Relaxed point defects in Nb2OsAl3 (P63/mmc)

Each is one defect in a periodic cell, named by the atoms that it adds and removes. Nearby atoms may have rearranged, and its site needn't be the most stable one. Unless it was free, the lattice is the bulk crystal's, which may come from another functional.

One Nb vacancy (Al24Nb15Os8), relaxed in LDA:
47
Lattice="-5.0893 0 8.0254 -5.0893 0 -8.0254 5.0893 -8.8149 0" pbc="T T T"
Al -3.842 -3.673 -6.142
Al -5.1 -1.479 -6.114
Al -1.301 -8.104 -6.007
Al -2.567 -5.904 -6.005
Nb -2.551 -1.454 -4.584
Nb 0.037 -5.888 -4.407
Os -2.759 -4.463 -3.976
Os -5.076 -0.011 -4.025
Nb -2.489 -7.351 -3.514
Nb -5.068 -2.923 -3.476
Al 0.012 -7.322 -1.993
Al -1.333 -5.167 -2.016
Al 1.273 -5.134 -1.962
Al -2.596 -2.971 -1.983
Al -6.367 -0.745 -2.003
Al -3.788 -0.744 -2.003
Al -1.27 -0.741 -1.993
Nb 2.642 -7.303 -0.578
Nb -5.085 -3 -0.567
Nb -0.012 -2.936 -0.575
Nb -2.595 -7.312 -0.542
Os -2.771 -4.553 -0.064
Os 0.015 -8.807 -0.005
Os -5.08 -8.625 -0.033
Os -7.447 -4.487 -0.015
Al -5.088 -5.863 0.484
Nb 0 -5.905 0.549
Nb -7.63 -1.477 0.579
Nb -2.559 -1.457 0.557
Al -1.307 -3.678 1.861
Al -3.772 -8.101 2.029
Al -1.28 -8.082 1.998
Al 1.293 -8.087 2.001
Al -2.505 -5.902 2.023
Al -3.854 -3.656 2.002
Al -5.115 -1.507 1.974
Al -6.412 -3.658 2.145
Nb 0.01 -5.867 3.375
Nb -2.55 -1.486 3.409
Os -2.563 -4.373 3.979
Os -5.08 -0.055 3.994
Nb -2.503 -7.312 4.569
Nb -5.093 -2.968 4.578
Al 0.159 -7.236 5.872
Al -1.108 -5.083 5.884
Al -2.537 -2.926 6.039
Al -3.802 -0.745 6.033

One Os vacancy (Al24Nb16Os7), relaxed in LDA:
47
Lattice="-5.0893 0 8.0254 -5.0893 0 -8.0254 5.0893 -8.8149 0" pbc="T T T"
Al -1.286 -8.078 -6.188
Al -5.089 -1.477 -6.194
Al -2.54 -5.9 -6.017
Al -3.83 -3.653 -6.02
Nb 0 -5.916 -4.61
Nb -2.579 -1.449 -4.593
Os -5.089 0.001 -4.112
Os -2.539 -4.407 -4.013
Nb -5.089 -2.94 -3.466
Nb -2.579 -7.366 -3.432
Al 0 -7.344 -2.055
Al -3.83 -5.162 -2.005
Al -1.258 -5.158 -2.017
Al 1.258 -5.158 -2.017
Al -2.54 -2.915 -2.009
Al -6.373 -0.732 -2.043
Al -3.805 -0.732 -2.043
Al -1.286 -0.737 -1.837
Nb -2.479 -7.326 -0.558
Nb 2.479 -7.326 -0.558
Nb 0 -3.008 -0.56
Nb -5.089 -2.926 -0.57
Os -2.545 -4.407 0
Os 2.545 -4.407 0
Os -5.089 0 0
Nb 0 -5.889 0.57
Nb -5.089 -5.807 0.56
Nb -7.568 -1.489 0.558
Nb -2.611 -1.489 0.558
Al -3.804 -8.078 1.837
Al -1.284 -8.083 2.043
Al 1.284 -8.083 2.043
Al -2.549 -5.9 2.009
Al -6.347 -3.657 2.017
Al -3.832 -3.657 2.017
Al -1.259 -3.653 2.005
Al -5.089 -1.471 2.055
Nb -2.51 -1.449 3.432
Nb 0 -5.875 3.466
Os -2.55 -4.407 4.013
Os -5.089 -0.001 4.112
Nb -2.51 -7.366 4.593
Nb -5.089 -2.899 4.61
Al -1.259 -5.162 6.02
Al -2.549 -2.915 6.017
Al 0 -7.338 6.194
Al -3.804 -0.737 6.188

One Al vacancy (Al23Nb16Os8), relaxed in LDA:
47
Lattice="-5.0893 0 8.0254 -5.0893 0 -8.0254 5.0893 -8.8149 0" pbc="T T T"
Al -1.276 -8.06 -6.019
Al -2.545 -5.868 -6.019
Al -3.841 -3.645 -6.019
Al -5.101 -1.476 -6.019
Nb -0.02 -5.858 -4.563
Nb -2.545 -1.417 -4.602
Os 0.052 -8.807 -4.019
Os -2.545 -4.339 -3.996
Nb -2.545 -7.358 -3.452
Nb -5.061 -2.936 -3.445
Al 0 -7.337 -2.006
Al -3.837 -5.155 -2.028
Al -1.252 -5.155 -2.028
Al 1.252 -5.155 -1.985
Al -6.373 -0.767 -2.049
Al -3.805 -0.767 -1.964
Al -1.284 -0.767 -1.964
Al -2.545 -2.969 -1.86
Nb 2.545 -7.358 -0.56
Nb -2.545 -7.34 -0.606
Nb -5.118 -2.936 -0.568
Nb 0.028 -2.936 -0.568
Os -5.037 -8.807 0.007
Os -0.052 -8.807 0.007
Os -7.634 -4.339 -0.017
Os -2.545 -4.648 0.058
Nb -5.109 -5.858 0.55
Nb 0.02 -5.858 0.55
Nb -2.545 -1.478 0.575
Nb -7.634 -1.417 0.589
Al 1.276 -8.06 2.006
Al -3.787 -7.881 2.006
Al -1.302 -7.881 2.006
Al -3.812 -3.736 2.006
Al -1.277 -3.736 2.006
Al -6.338 -3.645 2.006
Al -5.077 -1.476 2.006
Nb -2.545 -1.478 3.437
Nb 0.02 -5.858 3.463
Os -0.052 -8.807 4.006
Os -2.545 -4.648 3.955
Nb -2.545 -7.34 4.619
Nb -5.118 -2.936 4.58
Al -2.545 -2.969 5.872
Al 0 -7.337 6.019
Al -1.252 -5.155 6.041
Al -3.805 -0.767 5.976
